Relaxed crystal structures

Cs2AgCrCl6 (P-3m1), relaxed in r2SCAN+U+rVV10:
{"group": "P-3m1", "cell": {"a": 7.097, "c": 6.349}, "sites": [["Cs", "2d", "1/3", "2/3", 0.2397], ["Ag", "1a", 0, 0, 0], ["Cr", "1b", 0, 0, 0.5], ["Cl", "6i", 0.1604, 0.8396, 0.7109]]}

Cs2NaCrCl6 (Fm-3m), relaxed in r2SCAN+U+rVV10:
{"group": "Fm-3m", "cell": {"a": 10.213}, "sites": [["Cs", "8c", 0.25, 0.25, 0.25], ["Na", "4b", 0.5, 0.5, 0.5], ["Cr", "4a", 0, 0, 0], ["Cl", "24e", 0.2317, 0, 0]]}

Cs2MgCrCl6 (C2/m), relaxed in r2SCAN+U+rVV10:
{"group": "C2/m", "cell": {"a": 12.585, "b": 7.092, "c": 6.161, "beta": 88.59}, "sites": [["Cs", "4i", 0.3273, 0, 0.2584], ["Mg", "2a", 0, 0, 0], ["Cr", "2c", 0, 0, 0.5], ["Cl", "4i", 0.1667, 0, 0.7768], ["Cl", "8j", 0.927, 0.2374, 0.742]]}

Cs2CdCrCl6 (I4/mmm), relaxed in r2SCAN+U+rVV10:
{"group": "I4/mmm", "cell": {"a": 7.211, "c": 10.518}, "sites": [["Cs", "4d", 0, 0.5, 0.25], ["Cd", "2b", 0, 0, 0.5], ["Cr", "2a", 0, 0, 0], ["Cl", "4e", 0, 0, 0.2617], ["Cl", "8h", 0.2362, 0.2362, 0]]}

Cs2CrSnCl6 (I4/mmm), relaxed in r2SCAN+U+rVV10:
{"group": "I4/mmm", "cell": {"a": 7.357, "c": 10.869}, "sites": [["Cs", "4d", 0, 0.5, 0.25], ["Sn", "2b", 0, 0, 0.5], ["Cr", "2a", 0, 0, 0], ["Cl", "4e", 0, 0, 0.2467], ["Cl", "8h", 0.2326, 0.2326, 0]]}

Cs2CrSnCl6 (I4/mmm), relaxed in HSE06:
{"group": "I4/mmm", "cell": {"a": 7.442, "c": 11.162}, "sites": [["Cs", "4d", 0, 0.5, 0.25], ["Sn", "2b", 0, 0, 0.5], ["Cr", "2a", 0, 0, 0], ["Cl", "4e", 0, 0, 0.2521], ["Cl", "8h", 0.2303, 0.2303, 0]]}

Cs2InCrCl6 (Fm-3m), relaxed in r2SCAN+U+rVV10:
{"group": "Fm-3m", "cell": {"a": 10.524}, "sites": [["Cs", "8c", 0.25, 0.25, 0.25], ["In", "4b", 0.5, 0.5, 0.5], ["Cr", "4a", 0, 0, 0], ["Cl", "24e", 0.2262, 0, 0]]}

Cs2HgCrCl6 (I4/mmm), relaxed in r2SCAN+U+rVV10:
{"group": "I4/mmm", "cell": {"a": 7.427, "c": 10.276}, "sites": [["Cs", "4d", 0, 0.5, 0.25], ["Hg", "2b", 0, 0, 0.5], ["Cr", "2a", 0, 0, 0], ["Cl", "4e", 0, 0, 0.2647], ["Cl", "8h", 0.2268, 0.2268, 0]]}

Rb2CrGeCl6 (I4/mmm), relaxed in r2SCAN+U+rVV10:
{"group": "I4/mmm", "cell": {"a": 7.107, "c": 10.464}, "sites": [["Rb", "4d", 0, 0.5, 0.25], ["Ge", "2b", 0, 0, 0.5], ["Cr", "2a", 0, 0, 0], ["Cl", "4e", 0, 0, 0.2523], ["Cl", "8h", 0.2401, 0.2401, 0]]}

Cs2CrTiCl6 (C2/m), relaxed in r2SCAN+U+rVV10:
{"group": "C2/m", "cell": {"a": 12.706, "b": 7.099, "c": 6.1, "beta": 88.23}, "sites": [["Cs", "4i", 0.3281, 0, 0.2525], ["Ti", "2a", 0, 0, 0], ["Cr", "2c", 0, 0, 0.5], ["Cl", "4i", 0.1692, 0, 0.7662], ["Cl", "8j", 0.9255, 0.2409, 0.7389]]}

Rb2CrSnCl6 (I4/mmm), relaxed in r2SCAN+U+rVV10:
{"group": "I4/mmm", "cell": {"a": 7.302, "c": 10.759}, "sites": [["Rb", "4d", 0, 0.5, 0.25], ["Sn", "2b", 0, 0, 0.5], ["Cr", "2a", 0, 0, 0], ["Cl", "4e", 0, 0, 0.2454], ["Cl", "8h", 0.2335, 0.2335, 0]]}

Cs2PbCrCl6 (I4/mmm), relaxed in r2SCAN+U+rVV10:
{"group": "I4/mmm", "cell": {"a": 7.415, "c": 10.984}, "sites": [["Cs", "4d", 0, 0.5, 0.25], ["Pb", "2b", 0, 0, 0.5], ["Cr", "2a", 0, 0, 0], ["Cl", "4e", 0, 0, 0.2443], ["Cl", "8h", 0.2301, 0.2301, 0]]}

Cs2CrSnCl6 (C2/c), relaxed in r2SCAN+U+rVV10:
{"group": "C2/c", "cell": {"a": 17.813, "b": 7.102, "c": 12.412, "beta": 127.06}, "sites": [["Cs", "8f", 0.1332, 0.2389, 0.2243], ["Cr", "4c", 0.25, 0.25, 0], ["Sn", "4e", 0, 0.7154, 0.25], ["Cl", "8f", 0.083, 0.0239, 0.9299], ["Cl", "8f", 0.1617, 0.2617, 0.7577], ["Cl", "8f", 0.1675, 0.4858, 0.4979]]}

Cs2CrSnCl6 (C2/c), relaxed in r2SCAN+U+rVV10:
{"group": "C2/c", "cell": {"a": 12.885, "b": 7.53, "c": 15.183, "beta": 126.11}, "sites": [["Cs", "8f", 0.2494, 0.0015, 0.3747], ["Cr", "4a", 0, 0, 0], ["Sn", "4e", 0, 0.5002, 0.25], ["Cl", "8f", -0.0004, 0.7454, 0.1281], ["Cl", "8f", 0.0008, 0.2256, 0.1103], ["Cl", "8f", 0.2328, -0.0007, 0.1161]]}

Cs2PbCrCl6 (C2/c), relaxed in r2SCAN+U+rVV10:
{"group": "C2/c", "cell": {"a": 12.955, "b": 7.596, "c": 15.179, "beta": 125.81}, "sites": [["Cs", "8f", 0.2494, -0.008, 0.3748], ["Cr", "4a", 0, 0, 0], ["Pb", "4e", 0, 0.4919, 0.25], ["Cl", "8f", 0.0001, 0.7437, 0.1223], ["Cl", "8f", 0.0066, 0.2173, 0.1175], ["Cl", "8f", 0.2305, -0.0099, 0.1121]]}

Cs2PbCrCl6 (P4/mnc), relaxed in r2SCAN+U+rVV10:
{"group": "P4/mnc", "cell": {"a": 7.374, "c": 11.089}, "sites": [["Cs", "4d", 0, 0.5, 0.25], ["Pb", "2a", 0, 0, 0], ["Cr", "2b", 0, 0, 0.5], ["Cl", "4e", 0, 0, 0.2546], ["Cl", "8h", 0.2413, 0.3001, 0]]}
